Relaxed structures from a DFT study of CH3OH adsorbed on Mo(110) precovered with 7.1 F per nm²

They can include metastable forms and reference structures, such as a clean host or a free molecule. Learned potentials proposed many of the starting structures, and made any amorphous part.

A slab (CF8H4Mo64O), relaxed in rev-vdW-DF2 with the first 32 atoms held:
78
Lattice="10.9074 0 0 -3.6358 10.2836 0 0 0 25" pbc="T T F"
Mo 0 0 6
Mo 2.727 0 6
Mo 5.454 0 6
Mo 8.181 0 6
Mo -0.909 2.571 6
Mo 1.818 2.571 6
Mo 4.545 2.571 6
Mo 7.272 2.571 6
Mo -1.818 5.142 6
Mo 0.909 5.142 6
Mo 3.636 5.142 6
Mo 6.363 5.142 6
Mo -2.727 7.713 6
Mo 0 7.713 6
Mo 2.727 7.713 6
Mo 5.454 7.713 6
Mo 0.909 1.285 8.226
Mo 3.636 1.285 8.226
Mo 6.363 1.285 8.226
Mo 9.089 1.285 8.226
Mo 0 3.856 8.226
Mo 2.727 3.856 8.226
Mo 5.454 3.856 8.226
Mo 8.181 3.856 8.226
Mo -0.909 6.427 8.226
Mo 1.818 6.427 8.226
Mo 4.545 6.427 8.226
Mo 7.272 6.427 8.226
Mo -1.818 8.998 8.226
Mo 0.909 8.998 8.226
Mo 3.636 8.998 8.226
Mo 6.363 8.998 8.226
Mo 5.458 0.004 10.461
Mo 1.812 2.577 10.496
Mo 4.523 2.593 10.48
Mo 7.274 2.57 10.461
Mo 9.98 2.557 10.45
Mo -1.8 5.127 10.473
Mo 0.908 5.128 10.48
Mo 3.636 5.134 10.475
Mo 6.362 5.148 10.463
Mo -2.721 7.713 10.472
Mo 0.003 7.715 10.456
Mo 2.724 7.722 10.452
Mo 5.458 7.71 10.466
Mo -3.629 10.272 10.462
Mo -0.906 10.282 10.463
Mo 4.54 10.279 10.468
Mo 9.127 1.11 12.647
Mo 0.746 1.239 12.619
Mo 3.805 1.295 12.631
Mo 6.33 1.45 12.641
Mo 5.62 3.879 12.641
Mo 8.129 4.024 12.643
Mo 1.862 6.358 12.554
Mo 4.384 6.41 12.648
Mo 7.454 6.449 12.646
Mo -0.918 6.585 12.648
Mo 3.687 8.833 12.65
Mo 0.021 3.685 12.699
Mo 2.571 3.802 12.741
Mo -1.635 9.018 12.652
Mo 6.199 8.978 12.656
Mo 0.889 9.165 12.659
F 1.392 0.02 14.236
F 7.717 1.261 14.223
F 4.93 5.111 14.23
F 6.82 7.707 14.233
F 2.29 9.036 14.237
F 3.318 2.518 14.271
F 9.413 3.727 14.255
F 0.515 6.448 14.299
O 1.195 4.06 14.659
H 0.951 5.01 14.852
H 1.25 2.204 15.576
C 1.103 3.247 15.872
H 0.105 3.389 16.304
H 1.896 3.558 16.563

A slab (CF8H4Mo64O), relaxed in rev-vdW-DF2 with the first 32 atoms held:
78
Lattice="10.9074 0 0 -3.6358 10.2836 0 0 0 25" pbc="T T F"
Mo 0 0 6
Mo 2.727 0 6
Mo 5.454 0 6
Mo 8.181 0 6
Mo -0.909 2.571 6
Mo 1.818 2.571 6
Mo 4.545 2.571 6
Mo 7.272 2.571 6
Mo -1.818 5.142 6
Mo 0.909 5.142 6
Mo 3.636 5.142 6
Mo 6.363 5.142 6
Mo -2.727 7.713 6
Mo 0 7.713 6
Mo 2.727 7.713 6
Mo 5.454 7.713 6
Mo 0.909 1.285 8.226
Mo 3.636 1.285 8.226
Mo 6.363 1.285 8.226
Mo 9.089 1.285 8.226
Mo 0 3.856 8.226
Mo 2.727 3.856 8.226
Mo 5.454 3.856 8.226
Mo 8.181 3.856 8.226
Mo -0.909 6.427 8.226
Mo 1.818 6.427 8.226
Mo 4.545 6.427 8.226
Mo 7.272 6.427 8.226
Mo -1.818 8.998 8.226
Mo 0.909 8.998 8.226
Mo 3.636 8.998 8.226
Mo 6.363 8.998 8.226
Mo 4.539 2.562 10.444
Mo 9.997 2.557 10.428
Mo 3.64 5.149 10.44
Mo 2.718 0.004 10.475
Mo 5.458 0.002 10.465
Mo 8.171 0.004 10.466
Mo 1.815 2.572 10.482
Mo 7.28 2.562 10.451
Mo -1.8 5.145 10.49
Mo 0.91 5.146 10.485
Mo 6.379 5.138 10.464
Mo -2.715 7.707 10.505
Mo 0.016 7.712 10.467
Mo 2.717 7.72 10.466
Mo 5.476 7.7 10.469
Mo 7.265 10.281 10.48
Mo 8.305 3.886 12.536
Mo 0.718 1.265 12.646
Mo 2.69 3.869 12.617
Mo 5.541 3.873 12.571
Mo 4.426 6.444 12.598
Mo 6.208 8.986 12.626
Mo 9.104 1.192 12.669
Mo 3.81 1.314 12.664
Mo 6.315 1.481 12.654
Mo 0.055 3.711 12.694
Mo 1.869 6.264 12.65
Mo 7.339 6.457 12.71
Mo -0.918 6.555 12.69
Mo 3.687 8.839 12.656
Mo -1.626 9.001 12.673
Mo 0.858 9.165 12.657
F 5.621 5.491 14.08
F 1.396 0.042 14.222
F 3.048 2.507 14.233
F 8.531 5.446 14.19
F 7.042 7.939 14.238
F 2.273 9.003 14.225
F 7.694 1.283 14.263
F 0.535 6.487 14.33
O 0.067 3.993 14.857
H 0.232 4.948 15.054
H -0.665 2.263 15.688
C -0.673 3.335 15.916
H 9.202 3.708 15.946
H -0.162 3.519 16.87

A slab (CF8H4Mo64O), relaxed in rev-vdW-DF2 with the first 32 atoms held:
78
Lattice="10.9074 0 0 -3.6358 10.2836 0 0 0 25" pbc="T T F"
Mo 0 0 6
Mo 2.727 0 6
Mo 5.454 0 6
Mo 8.181 0 6
Mo -0.909 2.571 6
Mo 1.818 2.571 6
Mo 4.545 2.571 6
Mo 7.272 2.571 6
Mo -1.818 5.142 6
Mo 0.909 5.142 6
Mo 3.636 5.142 6
Mo 6.363 5.142 6
Mo -2.727 7.713 6
Mo 0 7.713 6
Mo 2.727 7.713 6
Mo 5.454 7.713 6
Mo 0.909 1.285 8.226
Mo 3.636 1.285 8.226
Mo 6.363 1.285 8.226
Mo 9.089 1.285 8.226
Mo 0 3.856 8.226
Mo 2.727 3.856 8.226
Mo 5.454 3.856 8.226
Mo 8.181 3.856 8.226
Mo -0.909 6.427 8.226
Mo 1.818 6.427 8.226
Mo 4.545 6.427 8.226
Mo 7.272 6.427 8.226
Mo -1.818 8.998 8.226
Mo 0.909 8.998 8.226
Mo 3.636 8.998 8.226
Mo 6.363 8.998 8.226
Mo 0.001 0 10.461
Mo 2.723 0.01 10.469
Mo 1.821 2.566 10.465
Mo 4.546 2.574 10.466
Mo 7.277 2.56 10.451
Mo 9.995 2.572 10.456
Mo 0.906 5.144 10.469
Mo 3.64 5.135 10.464
Mo 6.374 5.15 10.485
Mo 9.081 5.158 10.485
Mo 0.004 7.713 10.471
Mo 2.723 7.71 10.469
Mo 5.479 7.689 10.478
Mo 8.176 7.723 10.473
Mo 1.818 10.28 10.469
Mo 4.54 10.281 10.457
Mo 0.735 1.277 12.642
Mo 6.321 1.445 12.643
Mo 0.04 3.69 12.649
Mo 2.571 3.839 12.643
Mo 5.629 3.874 12.636
Mo 8.167 3.913 12.562
Mo 4.398 6.415 12.626
Mo -0.946 6.601 12.623
Mo 3.671 8.832 12.643
Mo -1.653 9.041 12.647
Mo 6.206 8.99 12.61
Mo 0.866 9.167 12.649
Mo 9.111 1.122 12.654
Mo 3.811 1.309 12.661
Mo 1.867 6.245 12.665
Mo 7.462 6.477 12.86
F 1.396 0.052 14.226
F 7.709 1.225 14.237
F 3.23 2.612 14.236
F 5.17 5.235 14.215
F 0.435 6.388 14.225
F 2.259 8.945 14.223
F -1.356 3.833 14.277
F 6.862 7.967 14.284
H 8.754 5.1 15.005
O 8.12 5.855 14.981
C 7.349 5.873 16.213
H 6.664 6.722 16.158
H 6.782 4.938 16.315
H 8.043 6.004 17.054

A slab (CF8H4Mo64O), relaxed in rev-vdW-DF2 with the first 32 atoms held:
78
Lattice="10.9074 0 0 -3.6358 10.2836 0 0 0 25" pbc="T T F"
Mo 0 0 6
Mo 2.727 0 6
Mo 5.454 0 6
Mo 8.181 0 6
Mo -0.909 2.571 6
Mo 1.818 2.571 6
Mo 4.545 2.571 6
Mo 7.272 2.571 6
Mo -1.818 5.142 6
Mo 0.909 5.142 6
Mo 3.636 5.142 6
Mo 6.363 5.142 6
Mo -2.727 7.713 6
Mo 0 7.713 6
Mo 2.727 7.713 6
Mo 5.454 7.713 6
Mo 0.909 1.285 8.226
Mo 3.636 1.285 8.226
Mo 6.363 1.285 8.226
Mo 9.089 1.285 8.226
Mo 0 3.856 8.226
Mo 2.727 3.856 8.226
Mo 5.454 3.856 8.226
Mo 8.181 3.856 8.226
Mo -0.909 6.427 8.226
Mo 1.818 6.427 8.226
Mo 4.545 6.427 8.226
Mo 7.272 6.427 8.226
Mo -1.818 8.998 8.226
Mo 0.909 8.998 8.226
Mo 3.636 8.998 8.226
Mo 6.363 8.998 8.226
Mo 4.539 2.562 10.444
Mo 9.997 2.557 10.428
Mo 3.64 5.149 10.44
Mo 2.718 0.004 10.475
Mo 5.458 0.002 10.465
Mo 8.171 0.004 10.466
Mo 1.815 2.572 10.482
Mo 7.28 2.561 10.451
Mo -1.8 5.145 10.49
Mo 0.91 5.146 10.485
Mo 6.38 5.138 10.464
Mo -2.715 7.707 10.505
Mo 0.016 7.712 10.467
Mo 2.717 7.72 10.466
Mo 5.476 7.7 10.469
Mo 7.265 10.281 10.48
Mo 8.305 3.886 12.536
Mo 0.718 1.264 12.646
Mo 2.69 3.869 12.617
Mo 5.542 3.872 12.571
Mo 4.426 6.443 12.598
Mo 6.208 8.985 12.626
Mo 9.104 1.192 12.669
Mo 3.81 1.314 12.664
Mo 6.315 1.48 12.653
Mo 0.055 3.711 12.692
Mo 1.869 6.264 12.651
Mo 7.34 6.457 12.71
Mo -0.918 6.554 12.69
Mo 3.687 8.839 12.656
Mo -1.626 9.001 12.673
Mo 0.857 9.165 12.657
F 5.622 5.491 14.079
F 1.395 0.041 14.223
F 3.049 2.507 14.233
F 8.53 5.444 14.191
F 7.04 7.938 14.239
F 2.272 9.001 14.225
F 7.694 1.282 14.263
F 0.533 6.484 14.33
O 0.066 3.989 14.856
H 0.225 4.944 15.057
H -0.622 2.244 15.695
C -0.664 3.317 15.913
H 9.199 3.659 15.93
H -0.169 3.525 16.87

A slab (CF8H4Mo64O), relaxed in rev-vdW-DF2 with the first 32 atoms held:
78
Lattice="10.9074 0 0 -3.6358 10.2836 0 0 0 25" pbc="T T F"
Mo 0 0 6
Mo 2.727 0 6
Mo 5.454 0 6
Mo 8.181 0 6
Mo -0.909 2.571 6
Mo 1.818 2.571 6
Mo 4.545 2.571 6
Mo 7.272 2.571 6
Mo -1.818 5.142 6
Mo 0.909 5.142 6
Mo 3.636 5.142 6
Mo 6.363 5.142 6
Mo -2.727 7.713 6
Mo 0 7.713 6
Mo 2.727 7.713 6
Mo 5.454 7.713 6
Mo 0.909 1.285 8.226
Mo 3.636 1.285 8.226
Mo 6.363 1.285 8.226
Mo 9.089 1.285 8.226
Mo 0 3.856 8.226
Mo 2.727 3.856 8.226
Mo 5.454 3.856 8.226
Mo 8.181 3.856 8.226
Mo -0.909 6.427 8.226
Mo 1.818 6.427 8.226
Mo 4.545 6.427 8.226
Mo 7.272 6.427 8.226
Mo -1.818 8.998 8.226
Mo 0.909 8.998 8.226
Mo 3.636 8.998 8.226
Mo 6.363 8.998 8.226
Mo 2.714 0.001 10.451
Mo 5.458 0.014 10.485
Mo 8.15 0.017 10.478
Mo -0.909 2.572 10.461
Mo 1.82 2.568 10.456
Mo 4.563 2.568 10.485
Mo 7.283 2.57 10.473
Mo -1.807 5.142 10.469
Mo 0.903 5.143 10.465
Mo 3.638 5.14 10.469
Mo 6.361 5.146 10.471
Mo 0.003 7.715 10.466
Mo 2.719 7.714 10.464
Mo 5.453 7.708 10.469
Mo 8.177 7.712 10.469
Mo 7.271 10.278 10.457
Mo 9.134 1.135 12.611
Mo 3.694 1.291 12.562
Mo 0.051 3.689 12.642
Mo 2.556 3.838 12.649
Mo 5.63 3.878 12.623
Mo 8.166 4.026 12.647
Mo 1.853 6.274 12.643
Mo 7.445 6.443 12.648
Mo 3.673 8.855 12.625
Mo -1.654 9.012 12.644
Mo 6.194 8.976 12.643
Mo 0.867 9.169 12.635
Mo 0.748 1.251 12.654
Mo 4.357 6.412 12.665
Mo -0.946 6.6 12.661
Mo 6.346 1.481 12.86
F -1.325 3.906 14.226
F 4.968 5.109 14.225
F 0.477 6.487 14.235
F 6.771 7.681 14.222
F 2.302 9.186 14.215
F -2.324 10.247 14.237
F 7.951 1.414 14.284
F 3.158 2.571 14.277
O 5.537 1.883 14.982
H 4.616 2.235 15.008
H 6.834 0.787 16.152
C 5.808 1.155 16.21
H 5.111 0.311 16.308
H 5.704 1.849 17.055
